Crystal record: Ta3Mn5Co3Zn (P3m1)

Ta3Mn5Co3Zn was modelled from Nb3Mn5Co3Al (P3m1; itself a constructed crystal) by replacing Al by Zn, then replacing Nb by Ta.

Our DFT code relaxed the cell in PBEsol, with our DFT code's soft PAW datasets, plane waves to 420 eV, Gaussian smearing of 0.1 eV. That geometry also served for the hybrid HSE06 (our DFT code). A copy was also relaxed with the machine-learned potential SevenNet-l3i5.

Computing times, on virtual CPUs of a shared AMD EPYC server
Method | k-points | One run
PBEsol (our DFT code) | 8×8×4 | 72 s on 2 CPUs
r2SCAN (VASP) | 8×8×4 | not given
HSE06 (our DFT code) | 8×8×4 | 3.1 min on 16 CPUs
HSE12s (our DFT code) | 8×8×4 | 2.3 min on 16 CPUs
SevenNet-l3i5 | n/a | under 1 s on 1 CPU
PBEsol+DMFT (w2dynamics) | 8×8×4 | not given
One run is the wall time to compute the 12-atom cell from scratch, at fixed geometry with those k-points, plus any analysis of its bands, orbitals and charges, which differs between methods. DMFT's k-points and times are for primitive cells, which can have fewer atoms, and one run covers its bands and all the iterations of its loop.

The formation energy's elemental references include antiferromagnetic fcc Mn. HSE06 tends to make a metal's bands too wide and its moments too large, so a GGA is often nearer to measurement. Bulk Ta3Mn5Co3Zn was computed with parallel spins. At its relaxed geometry under PBEsol, the lower of two antiparallel starts ends within 15 meV per magnetic atom, so the true order is left open.

The crystal is trigonal (P3m1). Its primitive cell in extended XYZ format, in Å:
12
Lattice="0 4.0652 2.347 0 -4.0652 2.347 7.6742 0 0" pbc="T T T"
Zn 6.743 -1.355 2.347
Mn 3.289 1.355 2.347
Mn 7.159 1.355 2.347
Mn 5.285 2.759 2.347
Mn 5.285 0.653 3.563
Mn 5.285 0.653 1.131
Co 1.424 -0.025 2.347
Co 1.424 -2.02 3.499
Co 1.424 -2.02 1.195
Ta 7.66 0 0
Ta 2.836 0 0
Ta 3.919 -1.355 2.347

Property | PBEsol | HSE06 | SevenNet-l3i5
Formation energy (eV/atom) | −0.225 | n/a | −0.196
Spin moment per atom (μB) | 0.10 | 0.94 | n/a
Volume per atom (Å³) | 12.20 | n/a | 12.81
Bulk modulus (GPa) | n/a | n/a | 227

It has no band gap in PBEsol, and the states at the Fermi level are mainly Mn d and Co d. It has none in HSE06 or HSE12s either. The hybrid HSE12s in our DFT code disagrees on the spin moment per atom, giving 1.63 μB. r2SCAN-L in the program VASP has no result, as it failed a test of convergence. Dynamical mean-field theory (PBEsol+DMFT in w2dynamics; U = 7.3 eV and J = 0.88 eV on Co d; U = 6 eV and J = 0.76 eV on Mn d) describes the paramagnet at 600 K. Such results depend on U and J. The paramagnet is a Fermi liquid. It has a mass enhancement of 1.5 and unscreened d moments of up to 0.7 μB.

At 0 K, SevenNet-l3i5 finds no imaginary vibration in a supercell of 48 atoms.